Relaxed structures: Fm-3m GeTe(100) on Fd-3m C(111)

3 cells of GeTe(100) on 10 of C(111), with [011] along [1-21]; the film is strained by +3.7% and −0.2% in the plane and +0.1% along its normal. The learned potential PET-MAD placed the film on the substrate, for up to three pairs of terminations. DFT then relaxed up to 6 Å on each side of the interface, with the rest of the substrate held and the rest of the film rigid, and the same atoms of each slab alone.

The slab of Fd-3m C(111) alone (140 C and 10 H atoms), relaxed in r2SCAN+rVV10:
150
Lattice="0 4.3586 0 -12.5823 0 0 0 0 28" pbc="T T F"
H -11.322 0.726 7.021
H -8.806 0.726 7.021
H -6.29 0.726 7.021
H -3.773 0.726 7.021
H -1.257 0.726 7.021
H -12.581 2.905 7.021
H -10.064 2.905 7.021
H -7.548 2.905 7.021
H -5.031 2.905 7.021
H -2.515 2.905 7.021
C -11.324 0.726 8.121
C -8.807 0.726 8.121
C -6.291 0.726 8.121
C -3.774 0.726 8.121
C -1.258 0.726 8.121
C -10.065 2.905 8.121
C -7.549 2.905 8.121
C -5.032 2.905 8.121
C -2.516 2.905 8.121
C 0 2.905 8.121
C -10.065 1.452 8.605
C -7.549 1.452 8.605
C -5.032 1.452 8.605
C -2.516 1.452 8.605
C 0.001 1.452 8.605
C -11.323 3.631 8.605
C -8.807 3.631 8.605
C -6.29 3.631 8.605
C -3.774 3.631 8.605
C -1.258 3.631 8.605
C -10.066 1.452 10.148
C -7.549 1.452 10.148
C -5.033 1.452 10.148
C -2.516 1.452 10.148
C 0 1.452 10.148
C -11.324 3.632 10.148
C -8.807 3.632 10.148
C -6.291 3.632 10.148
C -3.775 3.632 10.148
C -1.258 3.632 10.148
C -10.066 0 10.66
C -7.549 0 10.66
C -5.033 0 10.66
C -2.516 0 10.66
C 0 0 10.66
C -11.324 2.179 10.66
C -8.807 2.179 10.66
C -6.291 2.179 10.66
C -3.774 2.179 10.66
C -1.258 2.179 10.66
C -10.066 0 12.197
C -7.549 0 12.197
C -5.033 0 12.197
C -2.517 0 12.197
C 0 0 12.197
C -11.324 2.179 12.197
C -8.808 2.179 12.197
C -6.291 2.179 12.197
C -3.775 2.179 12.197
C -1.258 2.179 12.197
C -11.324 0.726 12.711
C -8.808 0.726 12.711
C -6.291 0.726 12.711
C -3.775 0.726 12.711
C -1.258 0.726 12.711
C -10.066 2.906 12.711
C -7.549 2.906 12.711
C -5.033 2.906 12.711
C -2.517 2.906 12.711
C 0 2.906 12.711
C -11.324 0.726 14.252
C -8.808 0.726 14.252
C -6.291 0.726 14.252
C -3.775 0.726 14.252
C -1.258 0.726 14.252
C -10.066 2.906 14.252
C -7.549 2.906 14.252
C -5.033 2.906 14.252
C -2.517 2.906 14.252
C 0 2.906 14.252
C -10.066 1.453 14.766
C -7.549 1.453 14.766
C -5.033 1.453 14.766
C -2.517 1.453 14.766
C 0 1.453 14.766
C -11.324 3.632 14.766
C -8.808 3.632 14.766
C -6.291 3.632 14.766
C -3.775 3.632 14.766
C -1.258 3.632 14.766
C -10.066 1.453 16.307
C -7.549 1.453 16.307
C -5.033 1.453 16.307
C -2.517 1.453 16.307
C 0 1.453 16.307
C -11.324 3.632 16.307
C -8.808 3.632 16.307
C -6.291 3.632 16.307
C -3.775 3.632 16.307
C -1.258 3.632 16.307
C -10.066 0 16.821
C -7.549 0 16.821
C -5.033 0 16.821
C -2.517 0 16.821
C 0 0 16.821
C -11.324 2.179 16.821
C -8.808 2.179 16.821
C -6.291 2.179 16.821
C -3.775 2.179 16.821
C -1.258 2.179 16.821
C -10.07 0.001 18.377
C -7.551 0 18.377
C -11.325 2.175 18.378
C -8.811 2.179 18.377
C -6.295 2.178 18.379
C -3.778 2.176 18.377
C -1.262 2.182 18.377
C -5.034 4.356 18.378
C -2.517 4.357 18.377
C -0.004 4.355 18.378
C -11.329 0.722 18.861
C -8.811 0.725 18.858
C -6.292 0.724 18.859
C -3.775 0.723 18.858
C -1.261 0.728 18.859
C -10.069 2.906 18.859
C -7.553 2.906 18.86
C -5.035 2.903 18.86
C -2.521 2.904 18.859
C 0 2.902 18.86
C -8.818 0.715 20.544
C -3.785 0.716 20.544
C -1.268 0.718 20.549
C -10.078 2.896 20.545
C -2.526 2.896 20.546
C -11.335 0.718 20.552
C -6.302 0.715 20.554
C -7.56 2.894 20.552
C -5.042 2.894 20.552
C -0.01 2.897 20.554
C -10.076 1.442 20.813
C -7.56 1.44 20.817
C -5.043 1.44 20.816
C -2.527 1.442 20.813
C -0.01 1.443 20.818
C -11.335 3.624 20.817
C -8.819 3.62 20.814
C -6.301 3.619 20.818
C -3.784 3.621 20.814
C -1.268 3.622 20.815

The strained slab of Fm-3m GeTe(100) alone (24 Ge and 24 Te atoms), relaxed in r2SCAN+rVV10:
48
Lattice="0 4.3586 0 -12.5823 0 0 0 0 34.56" pbc="T T F"
Te -8.648 1.008 6.835
Te -4.453 1.008 6.835
Te -0.259 1.008 6.834
Ge -10.745 3.524 7.014
Ge -6.55 3.524 7.015
Ge -2.356 3.524 7.014
Ge -8.645 1.274 9.634
Ge -4.451 1.274 9.634
Ge -0.256 1.273 9.633
Te -10.742 3.205 9.752
Te -6.548 3.205 9.753
Te -2.354 3.205 9.752
Te -8.645 1.139 12.816
Te -4.451 1.139 12.816
Te -0.257 1.139 12.816
Ge -10.742 3.318 12.816
Ge -6.548 3.318 12.816
Ge -2.354 3.318 12.816
Ge -8.645 1.139 15.79
Ge -4.451 1.139 15.79
Ge -0.257 1.139 15.79
Te -10.742 3.318 15.79
Te -6.548 3.318 15.79
Te -2.354 3.318 15.79
Te -8.645 1.139 18.764
Te -4.451 1.139 18.764
Te -0.257 1.139 18.764
Ge -10.742 3.318 18.764
Ge -6.548 3.318 18.764
Ge -2.354 3.318 18.764
Ge -8.645 1.139 21.738
Ge -4.451 1.139 21.738
Ge -0.257 1.139 21.738
Te -10.742 3.318 21.738
Te -6.548 3.318 21.738
Te -2.354 3.318 21.738
Te -8.643 0.992 24.841
Te -4.449 0.992 24.841
Te -0.255 0.992 24.841
Ge -10.742 3.447 24.936
Ge -6.548 3.447 24.936
Ge -2.354 3.447 24.936
Ge -8.646 1.313 27.606
Ge -4.452 1.313 27.606
Ge -0.258 1.313 27.606
Te -10.742 3.149 27.764
Te -6.548 3.149 27.764
Te -2.354 3.149 27.764
